Relaxed structures from a DFT study of the reaction CH3* + H* → CH4(g) (recombinative desorption) at the two atoms of one dimer (Ge-CH3 and Ge-H) on otherwise clean Si(001)-2×1

They can include metastable forms and reference structures, such as a clean host or a free molecule. Learned potentials proposed many of the starting structures, and made any amorphous part.

A slab (CGe2H36Si110), relaxed in r2SCAN+rVV10 with the first 64 atoms held:
149
Lattice="15.3748 0 0 0 15.3748 0 0 0 25" pbc="T T F"
H 1.922 0.789 6
H 5.766 0.789 6
H 9.609 0.789 6
H 13.453 0.789 6
H 1.922 3.055 6
H 5.766 3.055 6
H 9.609 3.055 6
H 13.453 3.055 6
H 1.922 4.633 6
H 5.766 4.633 6
H 9.609 4.633 6
H 13.453 4.633 6
H 1.922 6.899 6
H 5.766 6.899 6
H 9.609 6.899 6
H 13.453 6.899 6
H 1.922 8.476 6
H 5.766 8.476 6
H 9.609 8.476 6
H 13.453 8.476 6
H 1.922 10.742 6
H 5.766 10.742 6
H 9.609 10.742 6
H 13.453 10.742 6
H 1.922 12.32 6
H 5.766 12.32 6
H 9.609 12.32 6
H 13.453 12.32 6
H 1.922 14.586 6
H 5.766 14.586 6
H 9.609 14.586 6
H 13.453 14.586 6
Si 1.922 1.922 6.968
Si 5.766 1.922 6.968
Si 9.609 1.922 6.968
Si 13.453 1.922 6.968
Si 1.922 5.766 6.968
Si 5.766 5.766 6.968
Si 9.609 5.766 6.968
Si 13.453 5.766 6.968
Si 1.922 9.609 6.968
Si 5.766 9.609 6.968
Si 9.609 9.609 6.968
Si 13.453 9.609 6.968
Si 1.922 13.453 6.968
Si 5.766 13.453 6.968
Si 9.609 13.453 6.968
Si 13.453 13.453 6.968
Si 0 1.922 8.327
Si 3.844 1.922 8.327
Si 7.687 1.922 8.327
Si 11.531 1.922 8.327
Si 0 5.766 8.327
Si 3.844 5.766 8.327
Si 7.687 5.766 8.327
Si 11.531 5.766 8.327
Si 0 9.609 8.327
Si 3.844 9.609 8.327
Si 7.687 9.609 8.327
Si 11.531 9.609 8.327
Si 0 13.453 8.327
Si 3.844 13.453 8.327
Si 7.687 13.453 8.327
Si 11.531 13.453 8.327
Si 3.86 0 9.686
Si 7.622 0 9.681
Si 11.545 0 9.686
Si 15.311 0 9.681
Si 3.904 3.841 9.678
Si 7.674 3.842 9.686
Si 11.587 3.844 9.688
Si 15.355 3.843 9.684
Si 3.861 7.687 9.685
Si 7.632 7.687 9.681
Si 11.557 7.687 9.681
Si 15.31 7.687 9.683
Si 3.904 11.533 9.678
Si 7.674 11.532 9.686
Si 11.587 11.53 9.688
Si 15.355 11.532 9.684
Si 1.89 0 10.941
Si 9.574 0 10.941
Si 1.951 3.843 10.937
Si 1.891 7.687 10.94
Si 9.591 7.687 10.934
Si 1.951 11.532 10.937
Si 9.634 3.851 10.96
Si 9.634 11.524 10.96
Si 5.738 0 11.143
Si 13.425 0 11.141
Si 5.79 3.835 11.13
Si 13.48 3.843 11.141
Si 5.744 7.687 11.136
Si 13.429 7.687 11.146
Si 5.79 11.54 11.13
Si 13.48 11.532 11.141
Si 1.924 1.923 12.266
Si 9.607 1.918 12.275
Si 1.922 5.764 12.265
Si 9.642 5.78 12.27
Si 1.923 9.611 12.265
Si 9.643 9.595 12.27
Si 1.924 13.452 12.267
Si 9.607 13.456 12.277
Si 13.456 1.919 12.55
Si 5.756 5.755 12.53
Si 5.756 9.619 12.53
Si 13.456 13.455 12.549
Si 5.769 1.921 12.553
Si 13.448 5.759 12.551
Si 13.448 9.615 12.552
Si 5.769 13.453 12.552
Si 0.109 1.814 13.804
Si 7.791 1.797 13.817
Si 3.739 2.03 13.801
Si 11.429 2.013 13.806
Si 3.739 5.653 13.799
Si 11.42 5.688 13.798
Si 7.792 5.789 13.757
Si 0.105 5.868 13.797
Si 0.105 9.504 13.797
Si 7.792 9.585 13.756
Si 3.739 9.722 13.799
Si 11.42 9.687 13.797
Si 3.74 13.345 13.802
Si 11.43 13.362 13.807
Si 0.109 13.558 13.804
Si 7.791 13.578 13.818
Si 2.861 0 14.538
Si 10.529 0 14.548
Si 0.995 3.844 14.537
Si 8.721 3.799 14.529
Si 2.86 7.687 14.526
Si 0.995 11.529 14.537
Si 8.721 11.575 14.529
Ge 10.922 7.687 15.018
Ge 8.434 7.687 15.087
Si 10.933 3.847 15.228
Si 0.637 7.686 15.247
Si 10.933 11.528 15.229
Si 0.637 -0.001 15.258
Si 8.303 0 15.289
Si 3.22 3.843 15.264
Si 3.221 11.532 15.265
H 11.44 7.688 16.464
H 6.569 7.699 16.825
C 7.657 7.688 16.891
H 7.98 6.795 17.423
H 7.996 8.572 17.429

A slab (CGe2H36Si110), relaxed in r2SCAN+rVV10 with the first 64 atoms held:
149
Lattice="15.3748 0 0 0 15.3748 0 0 0 25" pbc="T T F"
H 1.922 0.789 6
H 5.766 0.789 6
H 9.609 0.789 6
H 13.453 0.789 6
H 1.922 3.055 6
H 5.766 3.055 6
H 9.609 3.055 6
H 13.453 3.055 6
H 1.922 4.633 6
H 5.766 4.633 6
H 9.609 4.633 6
H 13.453 4.633 6
H 1.922 6.899 6
H 5.766 6.899 6
H 9.609 6.899 6
H 13.453 6.899 6
H 1.922 8.476 6
H 5.766 8.476 6
H 9.609 8.476 6
H 13.453 8.476 6
H 1.922 10.742 6
H 5.766 10.742 6
H 9.609 10.742 6
H 13.453 10.742 6
H 1.922 12.32 6
H 5.766 12.32 6
H 9.609 12.32 6
H 13.453 12.32 6
H 1.922 14.586 6
H 5.766 14.586 6
H 9.609 14.586 6
H 13.453 14.586 6
Si 1.922 1.922 6.968
Si 5.766 1.922 6.968
Si 9.609 1.922 6.968
Si 13.453 1.922 6.968
Si 1.922 5.766 6.968
Si 5.766 5.766 6.968
Si 9.609 5.766 6.968
Si 13.453 5.766 6.968
Si 1.922 9.609 6.968
Si 5.766 9.609 6.968
Si 9.609 9.609 6.968
Si 13.453 9.609 6.968
Si 1.922 13.453 6.968
Si 5.766 13.453 6.968
Si 9.609 13.453 6.968
Si 13.453 13.453 6.968
Si 0 1.922 8.327
Si 3.844 1.922 8.327
Si 7.687 1.922 8.327
Si 11.531 1.922 8.327
Si 0 5.766 8.327
Si 3.844 5.766 8.327
Si 7.687 5.766 8.327
Si 11.531 5.766 8.327
Si 0 9.609 8.327
Si 3.844 9.609 8.327
Si 7.687 9.609 8.327
Si 11.531 9.609 8.327
Si 0 13.453 8.327
Si 3.844 13.453 8.327
Si 7.687 13.453 8.327
Si 11.531 13.453 8.327
Si 3.908 0 9.681
Si 7.674 0 9.686
Si 11.597 0 9.681
Si 15.358 0 9.687
Si 3.862 3.842 9.684
Si 7.631 3.844 9.688
Si 11.544 3.842 9.687
Si 15.314 3.841 9.679
Si 3.908 7.687 9.682
Si 7.662 7.687 9.68
Si 11.587 7.687 9.681
Si 15.357 7.687 9.686
Si 3.862 11.532 9.684
Si 7.631 11.531 9.688
Si 11.545 11.532 9.687
Si 15.314 11.533 9.679
Si 1.954 0 10.94
Si 9.644 0 10.941
Si 1.892 3.843 10.938
Si 1.953 7.687 10.939
Si 9.629 7.687 10.933
Si 1.892 11.532 10.938
Si 9.584 3.85 10.96
Si 9.584 11.524 10.96
Si 5.794 0 11.139
Si 13.481 0 11.144
Si 5.738 3.843 11.14
Si 13.428 3.835 11.133
Si 5.79 7.688 11.145
Si 13.474 7.688 11.137
Si 5.738 11.532 11.139
Si 13.428 11.54 11.133
Si 1.922 1.922 12.267
Si 9.61 1.918 12.277
Si 1.922 5.764 12.265
Si 9.578 5.78 12.269
Si 1.922 9.61 12.266
Si 9.578 9.595 12.269
Si 1.921 13.453 12.266
Si 9.61 13.457 12.276
Si 5.763 1.92 12.547
Si 5.772 5.759 12.55
Si 13.465 5.757 12.533
Si 5.772 9.616 12.549
Si 13.464 9.619 12.533
Si 5.763 13.455 12.547
Si 13.45 1.921 12.555
Si 13.45 13.454 12.556
Si 3.736 1.816 13.803
Si 11.425 1.796 13.82
Si 0.106 2.028 13.803
Si 7.787 2.014 13.806
Si 0.108 5.653 13.801
Si 7.8 5.694 13.794
Si 11.427 5.786 13.758
Si 3.741 5.871 13.796
Si 3.741 9.506 13.795
Si 11.427 9.59 13.759
Si 0.107 9.72 13.801
Si 7.8 9.681 13.795
Si 0.106 13.345 13.803
Si 7.787 13.36 13.805
Si 3.736 13.561 13.803
Si 11.424 13.579 13.819
Si 0.992 -0.001 14.536
Si 8.681 0 14.548
Si 2.854 3.846 14.537
Si 10.495 3.798 14.534
Si 0.987 7.687 14.531
Si 2.853 11.531 14.535
Si 10.494 11.577 14.535
Ge 8.266 7.687 15.049
Ge 10.76 7.688 15.06
Si 8.282 3.849 15.226
Si 8.281 11.526 15.226
Si 3.215 0.001 15.262
Si 10.906 0 15.291
Si 0.629 3.842 15.263
Si 3.212 7.689 15.25
Si 0.629 11.532 15.264
H 11.391 7.688 16.46
H 6.474 7.688 16.841
C 7.564 7.687 16.883
H 7.904 6.795 17.408
H 7.905 8.578 17.408
